Relaxed structures from a DFT study of F on Te's site at the intrinsic stacking fault on (111) in CdTe (F-43m)

They can include metastable forms and reference structures, such as a clean host or a free molecule. Learned potentials proposed many of the starting structures, and made any amorphous part.

A guest at one site (Cd60FTe59, charge +1), relaxed in r2SCAN:
120
Lattice="13.9106 -8.0313 0 0 16.0625 0 0 0 18.9464" pbc="T T T"
Cd 11.577 -3.976 0.023
Cd 11.584 3.963 -0.001
Cd 6.969 4.056 0.023
Cd 6.961 11.994 -0.001
Cd 2.318 11.998 0.055
Cd 5.151 -0.295 0.199
Cd 13.394 7.737 0.199
Te 2.317 3.924 2.629
Te 11.578 -4.022 2.843
Te 9.258 -0.015 2.831
Te 6.968 4.009 2.843
Te 11.598 4.001 2.835
Te 0.001 7.994 2.828
Te 4.634 7.994 2.828
Te 9.287 8.017 2.832
Te 6.947 12.032 2.835
Te 4.623 -0.009 2.896
Te 2.317 11.986 2.865
Te 0.012 16.054 2.896
Cd 2.317 6.589 3.693
Cd 6.967 -1.368 3.831
Cd 11.581 -1.342 3.787
Cd 13.89 2.63 3.804
Cd 0.013 2.723 3.764
Cd 4.622 2.723 3.764
Cd 9.282 2.658 3.789
Cd 6.964 6.689 3.787
Cd 11.579 6.663 3.831
Cd 4.656 10.661 3.804
Cd 9.264 10.689 3.789
Cd 2.317 14.638 3.8
Te 2.317 6.657 6.548
Te 2.317 -1.337 6.628
Te 11.592 -1.338 6.62
Te 0.007 2.68 6.597
Te 4.628 2.68 6.597
Te 9.27 2.673 6.621
Te 6.953 6.694 6.62
Te 0 10.706 6.635
Te 4.635 10.706 6.635
Te 9.276 10.704 6.621
Te 6.944 -1.348 6.653
Te 11.601 6.683 6.654
Cd 2.317 9.328 7.534
Cd 11.6 -6.686 7.566
Cd 9.281 -2.682 7.569
Cd 2.317 1.346 7.567
Cd 6.946 1.345 7.566
Cd 11.588 1.338 7.573
Cd 9.264 5.35 7.57
Cd 0.006 5.355 7.562
Cd 4.629 5.355 7.562
Cd 6.957 9.369 7.573
Cd 0.016 13.38 7.608
Cd 4.619 13.38 7.608
Te 11.603 -6.674 10.414
Te 9.271 -2.666 10.409
Te 2.317 1.361 10.414
Te 6.943 1.357 10.414
Te 11.593 1.362 10.413
Te 0 5.365 10.406
Te 4.635 5.365 10.406
Te 9.275 5.366 10.409
Te 2.318 9.371 10.384
Te 6.952 9.393 10.413
Te 4.599 -2.647 10.456
Te 0.036 13.416 10.456
Cd 6.95 -1.327 11.34
Cd 11.59 -1.321 11.335
Cd 6.955 6.711 11.335
Cd 11.595 6.704 11.34
Cd 0.012 10.719 11.349
Cd 4.623 10.719 11.349
Cd 9.277 -5.342 11.352
Cd 0.009 2.695 11.374
Cd 4.625 2.695 11.374
Cd 9.268 2.689 11.352
Cd 2.317 6.706 11.354
Cd 2.318 -1.268 11.475
Te 9.273 -5.328 14.201
Te 13.893 -5.313 14.23
Te 6.963 -1.335 14.193
Te 11.572 -1.288 14.182
Te 4.653 2.718 14.23
Te 9.273 2.703 14.201
Te 2.317 6.708 14.2
Te 6.973 6.743 14.182
Te 11.582 6.696 14.193
Te 0.016 10.747 14.2
Te 4.619 10.746 14.2
Te 2.318 -1.159 14.349
Cd 9.289 -2.657 15.149
Cd 4.621 -2.63 15.1
Cd 13.875 -2.621 15.116
Cd 6.964 1.335 15.099
Cd 11.6 1.383 15.135
Cd 4.67 5.41 15.116
Cd 9.256 5.374 15.149
Cd 2.318 9.381 15.14
Cd 6.946 9.414 15.135
Cd 11.582 9.366 15.099
Cd 0.014 13.433 15.1
Cd 2.318 1.562 15.314
F 2.317 2.085 17.462
Te 11.546 -6.652 17.961
Te 9.251 -2.682 17.991
Te 13.892 -2.704 17.953
Te 11.616 1.308 17.979
Te 7 1.38 17.961
Te 4.653 5.327 17.953
Te 9.294 5.35 17.991
Te 6.93 9.339 17.979
Te 2.318 9.355 17.984
Te 0.014 13.325 17.967
Te 4.621 13.325 17.967
Cd 2.317 3.921 18.687
Cd 9.304 -0.006 18.94
Cd 0.021 7.995 18.944
Cd 4.614 7.995 18.944
Cd 9.242 8.026 18.94

A guest at one site (Cd60FTe59, charge +1), relaxed in r2SCAN:
120
Lattice="13.9106 -8.0313 0 0 16.0625 0 0 0 18.9464" pbc="T T T"
Cd 11.529 -3.98 0.001
Cd 0.064 0.255 0.043
Cd 2.129 3.832 0.044
Cd 6.921 4.07 0.019
Cd 2.253 12.049 0.019
Cd 5.158 -0.301 0.208
Te 11.595 -4.018 2.838
Te 9.274 0.003 2.824
Te 13.908 -0.01 2.829
Te 6.974 4.02 2.844
Te 11.614 4.028 2.822
Te 4.636 8.005 2.821
Te 9.281 8.037 2.829
Te 2.324 12.028 2.844
Te 6.952 12.044 2.824
Te 0.027 0.03 2.855
Te 4.627 0.005 2.9
Te 2.306 3.977 2.855
Cd 9.275 -5.35 3.779
Cd 13.896 -5.346 3.849
Cd 6.978 -1.353 3.806
Cd 11.589 -1.343 3.779
Cd 4.657 2.719 3.803
Cd 9.303 2.679 3.771
Cd 13.908 2.662 3.784
Cd 2.314 6.678 3.764
Cd 6.966 6.702 3.784
Cd 11.602 6.703 3.764
Cd 4.649 10.681 3.771
Cd 2.292 14.684 3.803
Te 2.322 -1.336 6.635
Te 6.966 -1.345 6.631
Te 11.592 -1.332 6.615
Te 4.635 2.672 6.635
Te 9.283 2.682 6.608
Te 2.319 6.688 6.604
Te 6.959 6.693 6.617
Te 11.595 6.694 6.604
Te 0.001 10.704 6.617
Te 4.637 10.697 6.608
Te 9.267 10.705 6.615
Te 13.903 -5.35 6.672
Cd 9.29 -2.687 7.567
Cd 2.316 1.339 7.59
Cd 6.97 1.341 7.552
Cd 11.593 1.341 7.571
Cd 13.905 5.349 7.556
Cd -0.001 5.374 7.57
Cd 4.638 5.36 7.556
Cd 9.278 5.357 7.561
Cd 2.318 9.363 7.561
Cd 6.953 9.367 7.571
Cd 11.574 9.36 7.57
Cd 4.641 13.37 7.552
Te 9.284 -2.684 10.41
Te 13.906 -2.657 10.414
Te 6.968 1.339 10.398
Te 11.595 1.345 10.416
Te 4.631 5.367 10.402
Te 9.264 5.356 10.408
Te 13.896 5.352 10.402
Te 2.312 9.376 10.408
Te 6.951 9.363 10.416
Te 11.573 9.363 10.414
Te 4.643 13.373 10.399
Te 2.314 1.34 10.452
Cd 13.874 -5.333 11.329
Cd 6.961 -1.342 11.318
Cd 4.665 2.695 11.324
Cd 2.316 14.69 11.325
Cd 11.585 -1.327 11.365
Cd 9.28 2.683 11.357
Cd 2.317 6.704 11.354
Cd 6.949 6.689 11.368
Cd 11.582 6.687 11.353
Cd -0.001 10.715 11.368
Cd 4.635 10.699 11.357
Cd 9.26 10.707 11.365
Te 13.836 -5.312 14.199
Te 6.988 -1.358 14.171
Te 11.586 -1.324 14.212
Te 4.693 2.714 14.196
Te 9.274 2.681 14.205
Te 13.906 2.703 14.219
Te 2.317 6.717 14.202
Te 6.929 6.683 14.219
Te 11.57 6.681 14.202
Te 4.632 10.705 14.205
Te 9.257 10.705 14.212
Te 2.314 14.656 14.196
Cd 2.307 1.345 14.465
Cd 4.693 -2.679 15.113
Cd 6.985 1.29 15.113
Cd 9.297 -2.691 15.171
Cd 11.593 1.351 15.162
Cd 0.006 5.41 15.158
Cd 4.606 5.393 15.204
Cd 9.248 5.354 15.162
Cd 13.861 5.36 15.204
Cd 11.546 9.335 15.158
Cd 2.305 9.391 15.163
Cd 6.944 9.361 15.162
Te 11.586 -6.65 17.987
Te 13.87 -2.694 17.987
Te 9.22 -2.647 18.005
Te 6.997 1.385 17.964
Te 11.64 1.404 18
Te 4.492 5.203 18.029
Te 9.268 5.35 17.999
Te 6.923 9.294 18
Te 2.319 9.377 17.999
Te 4.617 13.325 17.964
Te 0.058 13.586 18.029
F 1.65 1.724 18.534
Cd 9.337 0.046 18.935
Cd 11.657 4.111 18.933
Cd 4.586 7.927 18.933
Cd 0.012 8.02 18.943
Cd 9.289 8.025 18.943
Cd 6.946 11.968 18.935

A guest at one site (Cd60FTe59, charge +1), relaxed in r2SCAN:
120
Lattice="13.9106 -8.0313 0 0 16.0625 0 0 0 18.9464" pbc="T T T"
Cd 11.618 -3.978 0
Cd 4.654 -0.041 0.001
Cd 9.272 0 0.012
Cd 11.546 4.021 0.001
Cd 2.291 4.053 0.001
Cd 4.636 8.032 0.012
Cd 9.254 7.99 0
Cd 2.363 12.053 0.001
Te 11.665 -4.15 2.834
Te 6.929 -4.001 2.825
Te 4.482 0.004 2.835
Te 9.272 0 2.849
Te 2.243 3.881 2.835
Te 6.979 4.03 2.825
Te 11.67 4.148 2.835
Te -0.001 8.004 2.825
Te 4.636 8.032 2.849
Te 9.426 8.035 2.834
Te 2.237 12.179 2.835
F -0.001 0.001 3.541
Cd 13.909 -5.629 3.844
Cd 9.25 -5.341 3.76
Cd 11.599 -1.418 3.754
Cd 6.88 -1.305 3.754
Cd 2.079 -1.2 3.844
Cd 4.658 2.691 3.761
Cd 9.338 2.724 3.754
Cd 13.909 2.652 3.761
Cd 2.309 6.613 3.754
Cd 7.027 6.726 3.754
Cd 11.829 6.831 3.844
Cd 4.57 10.756 3.754
Te 9.266 -5.35 6.6
Te 11.586 -1.36 6.591
Te 2.268 -1.309 6.643
Te 6.939 -1.323 6.591
Te -0.001 2.62 6.642
Te 4.644 2.681 6.6
Te 9.295 2.683 6.591
Te 2.323 6.671 6.591
Te 6.97 6.709 6.591
Te 11.641 6.721 6.642
Te 0 10.7 6.6
Te 4.615 10.714 6.591
Cd 4.625 -2.671 7.527
Cd 9.254 -2.673 7.547
Cd 11.598 1.32 7.547
Cd 6.968 1.353 7.547
Cd -0.001 5.342 7.528
Cd 4.656 5.358 7.547
Cd 9.283 5.36 7.528
Cd 2.312 9.351 7.548
Cd 6.942 9.385 7.547
Cd 11.56 -6.674 7.619
Cd 2.351 1.358 7.619
Cd -0.001 13.348 7.619
Te 11.581 -6.687 10.443
Te 4.633 -2.675 10.378
Te 9.267 -2.67 10.389
Te 2.329 1.344 10.444
Te 6.965 1.341 10.389
Te 11.589 1.33 10.389
Te 0 5.35 10.378
Te 4.644 5.361 10.389
Te 9.278 5.356 10.378
Te 2.321 9.36 10.389
Te 6.946 9.372 10.389
Te 0 13.374 10.444
Cd 9.248 -5.339 11.344
Cd 6.949 -1.335 11.342
Cd 11.592 -1.345 11.342
Cd 4.662 2.692 11.345
Cd 9.28 2.68 11.342
Cd 2.319 6.686 11.342
Cd 6.961 6.697 11.342
Cd 0 10.679 11.345
Cd 4.63 10.712 11.342
Cd 2.329 -1.345 11.359
Cd 0 2.689 11.358
Cd 11.582 6.687 11.358
Te 9.244 -5.337 14.19
Te 2.32 -1.339 14.204
Te 6.958 -1.337 14.191
Te 11.589 -1.335 14.191
Te -0.001 2.68 14.204
Te 4.666 2.694 14.191
Te 9.272 2.674 14.191
Te 2.321 6.696 14.191
Te 6.951 6.694 14.191
Te 11.59 6.692 14.204
Te 0 10.675 14.191
Te 4.638 10.705 14.191
Cd 11.56 -6.674 15.086
Cd 4.645 -2.682 15.124
Cd 2.35 1.358 15.086
Cd 9.264 5.349 15.124
Cd 0 5.365 15.124
Cd -0.001 13.349 15.087
Cd 9.277 -2.666 15.151
Cd 6.962 1.33 15.152
Cd 11.581 1.337 15.152
Cd 4.632 5.365 15.152
Cd 2.329 9.369 15.152
Cd 6.948 9.361 15.151
Te 11.532 -6.658 17.954
Te 4.659 -2.69 17.971
Te 9.287 -2.675 17.999
Te 6.948 1.326 18
Te 2.376 1.373 17.954
Te 11.583 1.351 18
Te 9.25 5.341 17.971
Te -0.001 5.382 17.97
Te 4.622 5.356 18
Te 2.326 9.382 18
Te 6.96 9.358 17.999
Te -0.001 13.318 17.954
Cd -0.001 0.001 18.232
Cd 6.975 -4.027 18.935
Cd 6.934 4.005 18.935
Cd -0.001 8.056 18.935

A guest at one site (Cd60FTe59, charge +1), relaxed in r2SCAN:
120
Lattice="13.9106 -8.0313 0 0 16.0625 0 0 0 18.9464" pbc="T T T"
Cd 0.156 0.091 0.239
F 0.593 0.343 2.596
Te 11.671 -4.156 2.833
Te 9.271 -0.089 2.836
Te 4.63 0.048 2.796
Te 13.883 -0.01 2.829
Te 11.575 3.93 2.811
Te 2.355 3.988 2.797
Te 6.987 4.035 2.838
Te 4.558 8.074 2.836
Te 9.189 8.061 2.812
Te 6.932 12.029 2.829
Te 2.235 12.186 2.833
Cd 2.213 -1.12 3.625
Cd 0.135 2.476 3.624
Cd 9.268 -5.323 3.809
Cd 6.909 -1.368 3.788
Cd 11.612 -1.438 3.781
Cd 9.247 2.577 3.789
Cd 4.685 2.706 3.792
Cd 2.27 6.669 3.788
Cd 6.854 6.721 3.789
Cd 0.023 10.689 3.809
Cd 4.559 10.776 3.781
Cd 10.988 6.345 4.012
Te 13.896 -5.462 6.482
Te 2.218 14.767 6.482
Te 11.563 -1.385 6.616
Te 6.908 -1.346 6.62
Te 13.884 2.642 6.63
Te 4.612 2.663 6.623
Te 9.255 2.655 6.627
Te 2.288 6.656 6.62
Te 6.926 6.688 6.627
Te 4.581 10.707 6.616
Te 9.229 10.704 6.63
Te 11.559 6.674 6.692
Cd 13.883 -2.769 7.501
Cd 4.543 13.409 7.501
Cd 11.558 -6.662 7.566
Cd 9.226 -2.684 7.59
Cd 2.294 1.326 7.588
Cd 6.927 1.329 7.582
Cd 11.565 1.296 7.582
Cd 4.613 5.335 7.582
Cd 9.213 5.32 7.625
Cd 2.288 9.332 7.591
Cd 6.904 9.369 7.582
Cd 0.008 13.341 7.566
Te 9.251 -2.694 10.429
Te 13.892 -2.72 10.361
Te 2.302 1.33 10.42
Te 6.937 1.329 10.42
Te 11.594 1.327 10.423
Te 4.619 5.344 10.42
Te 13.9 5.353 10.405
Te 2.292 9.359 10.429
Te 6.945 9.378 10.422
Te 11.585 9.362 10.406
Te 4.589 13.392 10.361
Te 9.257 5.345 10.451
Cd 6.916 -1.357 11.346
Cd 11.591 -1.362 11.343
Cd 2.282 6.669 11.346
Cd 4.615 10.72 11.343
Cd 13.895 -5.368 11.386
Cd 4.622 2.669 11.379
Cd 9.265 2.65 11.365
Cd 13.898 2.687 11.398
Cd 6.927 6.699 11.365
Cd 11.588 6.691 11.376
Cd 9.275 10.694 11.398
Cd 2.298 14.719 11.386
Te 13.907 -5.354 14.234
Te 6.956 -1.351 14.196
Te 11.599 -1.335 14.192
Te 4.625 2.671 14.228
Te 9.278 2.671 14.206
Te 2.307 6.701 14.196
Te 6.951 6.7 14.206
Te 11.599 6.698 14.232
Te 4.643 10.713 14.193
Te 2.316 14.722 14.234
Te 9.32 -5.38 14.252
Te 0 10.763 14.253
Cd 9.284 -2.682 15.135
Cd 6.958 1.329 15.132
Cd 11.602 1.339 15.145
Cd 4.629 5.363 15.132
Cd 9.266 5.351 15.128
Cd 2.319 9.382 15.135
Cd 6.96 9.379 15.145
Cd 4.645 -2.683 15.156
Cd 13.909 -2.666 15.156
Cd 2.304 1.331 15.173
Cd 11.636 -6.718 15.253
Cd 0 13.437 15.253
Te 4.645 -2.679 17.997
Te 9.293 -2.673 17.986
Te 7.002 1.347 17.979
Te 2.374 1.372 18.036
Te 11.615 1.358 17.992
Te 0.002 5.363 17.997
Te 4.667 5.391 17.979
Te 9.267 5.351 17.975
Te 2.331 9.385 17.986
Te 6.983 9.382 17.992
Te 11.693 -6.733 18.133
Te 0.015 13.495 18.133
Cd 6.974 -4.003 18.932
Cd 11.592 -4.009 18.94
Cd 4.704 0.002 18.904
Cd 9.308 0.003 18.941
Cd 6.951 4.014 18.942
Cd 11.589 4.042 18.899
Cd 2.354 4.074 18.904
Cd 0.019 8.042 18.932
Cd 9.295 8.016 18.899
Cd 4.656 8.061 18.941
Cd 2.323 12.045 18.939

A guest at one site (Cd60FTe59, charge +1), relaxed in r2SCAN:
120
Lattice="13.9106 -8.0313 0 0 16.0625 0 0 0 18.9464" pbc="T T T"
Cd 0.191 -0.11 0.157
F 0.642 -0.371 2.306
Te 6.942 -4.008 2.821
Te 11.532 -3.998 2.804
Te 4.621 0.029 2.794
Te 9.233 -0.006 2.818
Te 13.894 -0.016 2.828
Te 2.376 4.036 2.798
Te 6.961 4.038 2.828
Te 11.604 3.956 2.798
Te 4.622 8.069 2.818
Te 9.229 8.074 2.804
Te 2.286 12.047 2.794
Cd 2.235 -1.29 3.53
Cd 9.231 -5.329 3.836
Cd 6.912 -1.339 3.783
Cd 11.548 -1.306 3.785
Cd 4.678 2.671 3.807
Cd 9.252 2.654 3.776
Cd 2.328 6.723 3.776
Cd 6.905 6.715 3.785
Cd 0.026 10.676 3.806
Cd 4.616 10.746 3.783
Cd 0.003 3.269 3.981
Cd 11.081 6.394 3.981
Te 2.238 -1.292 6.419
Te 9.224 -5.325 6.647
Te 6.921 -1.322 6.614
Te 11.572 -1.34 6.622
Te 4.635 2.694 6.627
Te 9.267 2.694 6.614
Te 13.895 2.671 6.627
Te 2.3 6.69 6.614
Te 6.947 6.711 6.622
Te 4.605 10.729 6.614
Te 13.897 -5.36 6.679
Te 11.591 6.708 6.679
Cd 4.547 -2.625 7.485
Cd 11.52 -6.651 7.589
Cd 9.239 -2.642 7.598
Cd 13.894 -2.65 7.615
Cd 2.35 1.305 7.558
Cd 11.57 1.338 7.579
Cd 6.954 1.351 7.575
Cd 4.627 5.374 7.579
Cd 9.242 5.355 7.615
Cd 2.307 9.365 7.575
Cd 6.907 9.383 7.598
Cd 0.045 13.375 7.558
Te 4.607 -2.66 10.344
Te 11.592 -6.693 10.421
Te 9.264 -2.687 10.433
Te 13.903 -2.676 10.441
Te 2.314 1.332 10.396
Te 6.953 1.339 10.412
Te 11.593 1.342 10.415
Te 4.634 5.352 10.415
Te 9.269 5.36 10.441
Te 2.317 9.372 10.412
Te 6.958 9.383 10.433
Te 0.004 13.393 10.396
Cd 6.927 -1.347 11.339
Cd 4.63 10.737 11.339
Cd 9.285 -5.361 11.411
Cd 2.317 -1.338 11.373
Cd 11.576 -1.331 11.371
Cd 0.004 2.669 11.374
Cd 4.63 2.671 11.361
Cd 9.273 2.671 11.364
Cd 2.323 6.697 11.364
Cd 6.941 6.702 11.371
Cd 11.601 6.693 11.374
Cd 0.002 10.717 11.361
Te 6.963 -1.356 14.187
Te 2.33 -1.345 14.213
Te 11.596 -1.342 14.21
Te 0.01 2.664 14.222
Te 4.636 2.662 14.207
Te 9.287 2.67 14.203
Te 2.331 6.685 14.203
Te 6.961 6.691 14.21
Te 11.608 6.691 14.222
Te 0.013 10.716 14.207
Te 4.656 10.711 14.187
Te 9.335 -5.389 14.26
Cd 9.279 -2.692 15.14
Cd 6.966 1.323 15.12
Cd 11.609 1.336 15.141
Cd 4.648 5.341 15.141
Cd 9.28 5.347 15.132
Cd 0.01 5.352 15.132
Cd 2.337 9.368 15.12
Cd 6.971 9.373 15.14
Cd 4.651 -2.685 15.151
Cd 2.321 1.325 15.167
Cd 0.014 13.39 15.167
Cd 11.653 -6.728 15.261
Te 4.652 -2.686 17.99
Te 9.3 -2.706 17.987
Te 2.362 1.331 18.019
Te 7.008 1.328 17.964
Te 11.615 1.327 17.986
Te 4.658 5.34 17.986
Te 9.272 5.346 17.978
Te 0.006 5.36 17.978
Te 2.354 9.329 17.964
Te 6.994 9.362 17.987
Te 0.028 13.351 18.019
Te 11.746 -6.782 18.132
Cd 11.625 -4.053 18.885
Cd 6.969 -4.024 18.923
Cd 4.704 0.002 18.904
Cd 9.308 -0.027 18.922
Cd 2.319 4.024 18.883
Cd 6.964 3.99 18.932
Cd 11.585 4.011 18.883
Cd 0.026 8.037 18.932
Cd 4.677 8.015 18.922
Cd 9.322 8.022 18.885
Cd 2.35 11.988 18.904

A guest at one site (Cd60FTe59, charge +1), relaxed in r2SCAN:
120
Lattice="13.9106 -8.0313 0 0 16.0625 0 0 0 18.9464" pbc="T T T"
Cd 4.654 -0.046 0.039
Cd 9.26 -0.004 0.003
Cd 6.944 3.994 0
Cd 4.649 8.027 0.004
Cd 9.255 7.986 0.039
Cd -0.001 8.059 0.008
Cd 6.966 12.025 0
Te 6.96 -4.016 2.836
Te 11.529 -4.001 2.801
Te 9.192 0.012 2.841
Te 2.38 4.03 2.801
Te 6.949 4.015 2.836
Te 11.627 3.99 2.824
Te -0.001 7.971 2.841
Te 4.718 8.043 2.841
Te 2.283 12.021 2.824
Te 4.433 -0.048 2.865
Te 9.476 7.983 2.865
F -0.001 15.293 3.356
Cd 6.838 -1.328 3.772
Cd 11.52 -1.305 3.774
Cd 4.668 2.622 3.799
Cd 9.276 2.697 3.782
Cd 11.846 6.623 3.824
Cd 2.39 6.726 3.774
Cd 7.071 6.703 3.772
Cd -0.001 10.637 3.783
Cd 4.633 10.728 3.782
Cd 9.242 10.653 3.799
Cd 2.063 14.654 3.824
Cd -0.001 3.283 3.992
Te 9.258 -5.338 6.624
Te 6.931 -1.325 6.608
Te 11.59 -1.339 6.611
Te 4.652 2.693 6.624
Te 9.284 2.684 6.616
Te 2.32 6.692 6.611
Te 6.978 6.706 6.608
Te 11.631 6.702 6.636
Te -0.001 10.712 6.62
Te 4.626 10.715 6.616
Te 2.278 14.734 6.636
Te -0.001 2.666 6.683
Cd 9.256 -2.652 7.559
Cd 2.368 1.337 7.589
Cd 6.969 1.346 7.573
Cd 11.597 1.34 7.569
Cd 0 5.379 7.601
Cd 4.653 5.38 7.559
Cd 9.29 5.361 7.559
Cd 2.312 9.371 7.569
Cd 6.94 9.377 7.573
Cd 11.541 9.368 7.589
Cd -0.001 13.369 7.635
Cd 4.62 13.392 7.559
Te 11.59 -6.69 10.424
Te 4.629 -2.673 10.405
Te 9.265 -2.672 10.4
Te 2.318 1.341 10.424
Te 6.96 1.342 10.411
Te 11.587 1.341 10.409
Te -0.001 5.365 10.43
Te 4.644 5.359 10.4
Te 9.28 5.358 10.405
Te 2.322 9.372 10.409
Te 6.949 9.373 10.411
Te -0.001 13.377 10.461
Cd 9.265 -5.347 11.348
Cd 4.644 2.684 11.348
Cd 2.323 -1.337 11.376
Cd 6.948 -1.336 11.353
Cd 11.576 -1.332 11.355
Cd -0.001 2.684 11.362
Cd 9.274 2.684 11.364
Cd 2.333 6.699 11.355
Cd 6.961 6.695 11.353
Cd 11.586 6.694 11.376
Cd -0.001 10.686 11.367
Cd 4.635 10.715 11.364
Te 9.256 -5.344 14.195
Te 6.952 -1.338 14.199
Te 11.582 -1.34 14.199
Te -0.001 2.669 14.211
Te 4.653 2.687 14.195
Te 9.268 2.672 14.211
Te 2.327 6.691 14.199
Te 6.957 6.694 14.199
Te 11.593 6.692 14.223
Te -0.001 10.679 14.211
Te 4.641 10.704 14.211
Te 2.316 14.723 14.223
Cd 4.642 -2.682 15.14
Cd 9.267 -2.672 15.148
Cd 2.345 1.353 15.119
Cd 9.267 5.35 15.14
Cd -0.001 5.36 15.105
Cd 4.642 5.36 15.148
Cd 11.565 9.384 15.119
Cd -0.001 13.351 15.122
Cd 6.952 1.33 15.157
Cd 11.581 1.33 15.154
Cd 2.329 9.362 15.154
Cd 6.958 9.361 15.157
Te 9.268 -2.678 17.991
Te 6.934 1.321 18.004
Te 11.58 1.326 17.997
Te 2.371 1.366 17.986
Te 9.253 5.341 17.986
Te -0.001 5.394 17.955
Te 4.641 5.353 17.991
Te 2.33 9.357 17.997
Te 6.975 9.352 18.004
Te 11.538 9.398 17.986
Te -0.001 13.307 17.988
Te 4.656 13.372 17.986
Cd -0.001 16.048 18.315
Cd 11.619 -3.964 18.897
Cd 11.539 3.993 18.942
Cd 2.29 4.067 18.897
Cd 2.37 12.024 18.942
